Crystal record: KTiOS (Pmm2)

This crystal was derived from RbTiOSe (Pmm2; itself a randomly generated crystal) by replacing Rb by K, then replacing Se by S.

Method
The geometry is from PBE (GPAW, 800 eV cutoff) under symmetry constraints. Single-point runs followed with LAK (VASP).

Computing times, on virtual CPUs of a shared server
Method | k-points | One run
PBE (GPAW) | 11×9×6 | 2.1 min on 8 CPUs
LAK (VASP) | 11×9×6 | not given
One run is the wall time to compute the 4-atom cell from scratch, at fixed geometry with those k-points, plus any analysis of its bands, orbitals and charges, which differs between methods.

A machine-learned potential finds that this structure, once disturbed, distorts and gains at least 80 meV per atom. The density of states is a broadened average over interpolated bands, and can be 20% or more from the value at the Fermi level itself. The formation energy's elemental references include the S8 molecule. The Fermi velocity is from interpolated bands, which at times puts it 10 to 20% too low. Bulk KTiOS was computed with parallel spins. At its relaxed geometry under PBE, one antiparallel start ends about 55 meV per magnetic atom higher, and no other order was tried.

Properties
Band gap (eV): PBE gives 0.00, LAK gives 0.32
Formation energy (eV/atom): PBE gives −1.660
Spin moment per atom (μB): PBE gives 0.25, LAK gives 0.25
Volume per atom (Å³): PBE gives 22.34
Density of states at E_F (states/eV per atom): PBE gives 0.48
Mean Fermi velocity (10⁵ m/s): PBE gives 1.8

It has no band gap in PBE, and the states at the Fermi level are mainly Ti d. The machine-learned potential SevenNet-0 has no result, as it relaxes the parent to another structure.

Structure
The crystal is orthorhombic (Pmm2). Its primitive cell in extended XYZ format, in Å:
4
Lattice="3.4992 0 0 0 4.009 0 0 0 6.3693" pbc="T T T"
O 1.75 0 5.336
Ti 0 0 6.181
S 0 2.004 1.058
K 1.75 2.004 3.538